Relaxed crystal structures

AuGaHfO3 (R-3m), relaxed in r2SCAN:
{"group": "R-3m", "cell": {"a": 3.164, "c": 58.354}, "sites": [["Au", "6c", 0, 0, 0.1471], ["Ga", "6c", 0, 0, 0.2216], ["Hf", "6c", 0, 0, 0.3717], ["O", "6c", 0, 0, 0.0553], ["O", "6c", 0, 0, 0.3119], ["O", "6c", 0, 0, 0.4334]]}

AuGaHfO3 (R-3), relaxed in r2SCAN:
{"group": "R-3", "cell": {"a": 5.277, "c": 25.749}, "sites": [["Hf", "6c", 0, 0, 0.3354], ["Ga", "6c", 0, 0, 0.0734], ["Au", "6c", 0, 0, 0.1648], ["O", "18f", 0.3343, 0.0041, 0.0426]]}

AuGaHfO3 (P21/c), relaxed in r2SCAN:
{"group": "P2_1/c", "cell": {"a": 11.692, "b": 5.178, "c": 5.44, "beta": 96.39}, "sites": [["Hf", "4e", 0.9036, 0.0432, 0.2193], ["O", "4e", 0.9763, 0.7571, 0.4698], ["O", "4e", 0.8171, 0.3262, 0.372], ["O", "4e", 0.7519, 0.6752, 0.6568], ["Ga", "4e", 0.6932, 0.9388, 0.8366], ["Au", "4e", 0.5295, 0.2458, 0.7503]]}

AuGaHfO3 (P21/c), relaxed in r2SCAN:
{"group": "P2_1/c", "cell": {"a": 11.608, "b": 5.114, "c": 5.431, "beta": 97.12}, "sites": [["Hf", "4e", 0.9013, 0.0392, 0.2149], ["O", "4e", 0.9763, 0.7553, 0.4677], ["O", "4e", 0.8141, 0.3216, 0.3687], ["O", "4e", 0.7478, 0.6829, 0.6433], ["Ga", "4e", 0.6875, 0.9468, 0.8253], ["Au", "4e", 0.5323, 0.2991, 0.8501]]}

AuGaHfO3 (Pbca), relaxed in r2SCAN:
{"group": "Pbca", "cell": {"a": 22.723, "b": 5.226, "c": 5.133}, "sites": [["Hf", "8c", 0.1988, 0.4644, 0.7457], ["O", "8c", 0.2596, 0.2384, 0.9926], ["O", "8c", 0.1575, 0.1332, 0.6074], ["O", "8c", 0.1221, 0.8639, 0.1051], ["Ga", "8c", 0.0955, 0.9513, 0.7613], ["Au", "8c", 0.0185, 0.314, 0.8298]]}

GaHfHO3 (Pbca), relaxed in r2SCAN:
{"group": "Pbca", "cell": {"a": 20.152, "b": 5.752, "c": 5.224}, "sites": [["Hf", "8c", 0.1891, 0.4224, 0.7622], ["O", "8c", 0.2441, 0.1409, 0.9324], ["O", "8c", 0.1361, 0.1387, 0.5936], ["O", "8c", 0.1222, 0.8561, 0.0885], ["Ga", "8c", 0.0866, 0.9111, 0.7587], ["H", "8c", 0.011, 0.929, 0.7478]]}

AuGaHfO3 (Pbca), relaxed in r2SCAN:
{"group": "Pbca", "cell": {"a": 23.098, "b": 5.116, "c": 5.397}, "sites": [["Hf", "8c", 0.2009, 0.0393, 0.0927], ["O", "8c", 0.2373, 0.7593, 0.3501], ["O", "8c", 0.1573, 0.3263, 0.271], ["O", "8c", 0.1232, 0.6755, 0.5776], ["Ga", "8c", 0.0934, 0.9462, 0.7696], ["Au", "8c", 0.017, 0.3015, 0.8434]]}

AuGaHfO3 (P21/c), relaxed in r2SCAN:
{"group": "P2_1/c", "cell": {"a": 11.339, "b": 5.217, "c": 5.138, "beta": 90.8}, "sites": [["Hf", "4e", 0.3984, 0.4632, 0.7535], ["O", "4e", 0.479, 0.7626, -0.0021], ["O", "4e", 0.3178, 0.1292, 0.6186], ["O", "4e", 0.2427, 0.8671, 0.1154], ["Ga", "4e", 0.1913, 0.9506, 0.7672], ["Au", "4e", 0.038, 0.315, 0.8312]]}

AuGaHfO3 (P21/c), relaxed in r2SCAN:
{"group": "P2_1/c", "cell": {"a": 32.642, "b": 5.361, "c": 5.32, "beta": 90.93}, "sites": [["O", "4e", 0.0081, 0.761, 0.4857], ["Hf", "4e", 0.0337, 0.0464, 0.2473], ["O", "4e", 0.0647, 0.3423, 0.4095], ["O", "4e", 0.087, 0.6578, 0.7572], ["Hf", "4e", 0.118, 0.9524, 0.9204], ["O", "4e", 0.1429, 0.2384, 0.6759], ["O", "4e", 0.1597, 0.765, 0.6569], ["Hf", "4e", 0.1844, 0.0542, 0.4149], ["O", "4e", 0.2136, 0.3777, 0.5522], ["O", "4e", 0.2402, 0.5985, -0.0278], ["Ga", "4e", 0.2611, 0.9152, 0.0825], ["O", "4e", 0.2988, 0.673, 0.3077], ["O", "4e", 0.2979, 0.1562, 0.2215], ["Ga", "4e", 0.2978, 0.4527, 0.0488], ["Au", "4e", 0.3843, 0.8151, 0.2937], ["Au", "4e", 0.3904, 0.3196, 0.1571], ["Ga", "4e", 0.4418, 0.519, 0.494], ["Au", "4e", 0.5006, 0.8194, 0.6812]]}

AuGaHfO3 (C2/c), relaxed in r2SCAN:
{"group": "C2/c", "cell": {"a": 23.274, "b": 5.063, "c": 5.494, "beta": 95.6}, "sites": [["Au", "4a", 0, 0, 0], ["Au", "4e", 0, 0.496, 0.25], ["Ga", "8f", 0.0953, 0.3081, 0.0258], ["Hf", "8f", 0.2002, 0.2091, 0.7326], ["O", "8f", 0.1299, 0.4583, 0.7568], ["O", "8f", 0.1529, 0.0502, 0.0205], ["O", "8f", 0.2401, 0.4971, 0.5286]]}

AuGaHfO3 (P-1), relaxed in r2SCAN:
{"group": "P-1", "cell": {"a": 5.322, "b": 5.053, "c": 11.901, "alpha": 90.79, "beta": 97.33, "gamma": 90.22}, "sites": [["Hf", "2i", 0.2559, 0.0442, 0.0897], ["Hf", "2i", 0.7025, 0.5339, 0.1304], ["O", "2i", 0.5412, 0.255, -0.0039], ["O", "2i", 0.94, 0.7984, 0.0559], ["O", "2i", 0.0439, 0.3149, 0.1698], ["O", "2i", 0.4038, 0.7466, 0.225], ["O", "2i", 0.5466, 0.2212, 0.2102], ["O", "2i", 0.885, 0.7226, 0.2759], ["Ga", "2i", 0.1876, 0.5224, 0.2962], ["Ga", "2i", 0.6614, 0.9707, 0.3196], ["Au", "2i", 0.1442, 0.2052, 0.4564], ["Au", "2i", 0.3473, 0.7095, 0.5179]]}

AuGaHfO3 (P21/c), relaxed in r2SCAN+rVV10:
{"group": "P2_1/c", "cell": {"a": 11.537, "b": 5.116, "c": 5.396, "beta": 97.04}, "sites": [["Hf", "4e", 0.9015, 0.0393, 0.2152], ["O", "4e", 0.9758, 0.7561, 0.4709], ["O", "4e", 0.8146, 0.3259, 0.3654], ["O", "4e", 0.7461, 0.6782, 0.6479], ["Ga", "4e", 0.6863, 0.9465, 0.826], ["Au", "4e", 0.5334, 0.3028, 0.8496]]}

AuGaHfO3 (P21/c), relaxed in r2SCAN+rVV10:
{"group": "P2_1/c", "cell": {"a": 11.274, "b": 5.207, "c": 5.117, "beta": 90.77}, "sites": [["Hf", "4e", 0.3982, 0.4633, 0.7541], ["O", "4e", 0.4785, 0.7628, 0.9976], ["O", "4e", 0.3178, 0.1277, 0.621], ["O", "4e", 0.2412, 0.8686, 0.1184], ["Ga", "4e", 0.1901, 0.9506, 0.7686], ["Au", "4e", 0.0386, 0.3185, 0.8284]]}

AuGaHfO3 (P21/c), relaxed in r2SCAN:
{"group": "P2_1/c", "cell": {"a": 23.098, "b": 5.098, "c": 5.44, "beta": 90.32}, "sites": [["Hf", "4e", 0.4507, 0.0391, 0.2399], ["O", "4e", 0.4882, 0.755, 0.4731], ["O", "4e", 0.407, 0.3201, 0.4174], ["O", "4e", 0.3744, 0.6848, 0.706], ["Ga", "4e", 0.344, 0.9461, 0.9049], ["Au", "4e", 0.2671, 0.2969, 0.9801], ["Hf", "4e", 0.0494, 0.9621, 0.7417], ["O", "4e", 0.0118, 0.2455, 0.9726], ["O", "4e", 0.093, 0.682, 0.9228], ["O", "4e", 0.1259, 0.3136, 0.2086], ["Ga", "4e", 0.156, 0.0501, 0.4086], ["Au", "4e", 0.2335, 0.707, 0.2909]]}

AuGaHfO3 (P-1), relaxed in r2SCAN:
{"group": "P-1", "cell": {"a": 23.874, "b": 5.101, "c": 5.453, "alpha": 90.02, "beta": 96.13, "gamma": 86.94}, "sites": [["Ga", "2i", 0.0486, 0.9286, 0.0497], ["Ga", "2i", 0.0486, 0.547, 0.5495], ["O", "2i", 0.0782, 0.6627, 0.8637], ["O", "2i", 0.0782, 0.7981, 0.3638], ["O", "2i", 0.1078, 0.2889, 0.5902], ["O", "2i", 0.1078, 0.1571, 0.0903], ["Hf", "2i", 0.1517, 1.0033, 0.4291], ["Hf", "2i", 0.1516, 0.4208, 0.9292], ["O", "2i", 0.1885, 0.7075, 0.6764], ["O", "2i", 0.1885, 0.6981, 0.1764], ["O", "2i", 0.2106, 0.1926, 0.7403], ["O", "2i", 0.2107, 0.2019, 0.2404], ["Hf", "2i", 0.2476, 0.8981, 0.9875], ["Hf", "2i", 0.2477, 0.4779, 0.488], ["O", "2i", 0.2916, 0.614, 0.8244], ["O", "2i", 0.2916, 0.74, 0.3246], ["O", "2i", 0.3199, 0.2278, 0.5614], ["O", "2i", 0.32, 0.1114, 1.0594], ["Ga", "2i", 0.3507, 0.9681, 0.3696], ["Ga", "2i", 0.351, 0.3576, 0.87], ["Au", "2i", 0.4292, 0.6318, 0.11], ["Au", "2i", 0.4321, 0.6549, 0.6096], ["Au", "2i", 0.4557, 0.1646, 0.8578], ["Au", "2i", 0.4513, 0.13, 0.3544]]}

AuGaHfO3 (P21/c), relaxed in r2SCAN:
{"group": "P2_1/c", "cell": {"a": 34.345, "b": 5.167, "c": 5.308, "beta": 93.5}, "sites": [["O", "4e", 0.0076, 0.7573, 0.4891], ["Hf", "4e", 0.033, 0.0416, 0.2568], ["O", "4e", 0.0634, 0.331, 0.4401], ["O", "4e", 0.0838, 0.6692, 0.7769], ["Hf", "4e", 0.1143, 0.9589, 0.96], ["O", "4e", 0.1394, 0.2449, 0.7304], ["O", "4e", 0.1549, 0.7598, 0.7037], ["Hf", "4e", 0.1802, 0.0405, 0.4713], ["O", "4e", 0.2088, 0.3365, 0.6452], ["O", "4e", 0.2331, 0.6683, 0.9759], ["Ga", "4e", 0.2526, 0.9469, 0.1676], ["Au", "4e", 0.3033, 0.3058, 0.2658], ["Au", "4e", 0.3275, 0.8038, 0.096], ["Ga", "4e", 0.3794, 0.0477, 0.6835], ["O", "4e", 0.3945, 0.1392, 0.3513], ["O", "4e", 0.4208, 0.6393, 0.362], ["Ga", "4e", 0.4359, 0.5477, 0.7058], ["Au", "4e", 0.488, 0.3028, 0.1589]]}

AuGaHfO3 (P21/c), relaxed in r2SCAN:
{"group": "P2_1/c", "cell": {"a": 35.207, "b": 5.346, "c": 5.111, "beta": 90.54}, "sites": [["O", "4e", 0.0075, 0.7608, 0.4923], ["Hf", "4e", 0.0318, 0.0416, 0.2451], ["O", "4e", 0.0596, 0.3575, 0.3867], ["O", "4e", 0.0826, 0.6419, 0.7706], ["Hf", "4e", 0.1104, 0.9583, 0.9117], ["O", "4e", 0.135, 0.2335, 0.6582], ["O", "4e", 0.1494, 0.7581, 0.6529], ["Hf", "4e", 0.1744, 0.0409, 0.4022], ["O", "4e", 0.2005, 0.3709, 0.5364], ["O", "4e", 0.2242, 0.6249, 0.035], ["Ga", "4e", 0.2397, 0.9379, 0.8894], ["Ga", "4e", 0.3049, 0.0666, 0.9499], ["O", "4e", 0.321, 0.13, 0.2969], ["O", "4e", 0.3424, 0.6338, 0.2929], ["Ga", "4e", 0.3594, 0.5679, 0.9527], ["Au", "4e", 0.4226, 0.369, 0.9497], ["Au", "4e", 0.43, 0.8666, 0.9673], ["Au", "4e", 0.4945, 0.3678, 0.2481]]}

AuGaHfO3 (P21/c), relaxed in r2SCAN+rVV10:
{"group": "P2_1/c", "cell": {"a": 34.98, "b": 5.34, "c": 5.082, "beta": 90.62}, "sites": [["O", "4e", 0.0077, 0.7612, 0.4937], ["Hf", "4e", 0.0319, 0.0409, 0.245], ["O", "4e", 0.0593, 0.3621, 0.3802], ["O", "4e", 0.0832, 0.6373, 0.7734], ["Hf", "4e", 0.1106, 0.959, 0.9083], ["O", "4e", 0.1351, 0.2337, 0.6537], ["O", "4e", 0.15, 0.7588, 0.6502], ["Hf", "4e", 0.1748, 0.0405, 0.3983], ["O", "4e", 0.2008, 0.3725, 0.53], ["O", "4e", 0.2251, 0.6232, 0.0287], ["Ga", "4e", 0.2404, 0.9378, 0.8855], ["Ga", "4e", 0.3057, 0.0664, 0.9527], ["O", "4e", 0.3218, 0.1292, 0.3011], ["O", "4e", 0.3435, 0.6331, 0.2973], ["Ga", "4e", 0.3606, 0.5672, 0.9559], ["Au", "4e", 0.4243, 0.3707, 0.948], ["Au", "4e", 0.4298, 0.8687, 0.9623], ["Au", "4e", 0.4957, 0.3702, 0.2487]]}
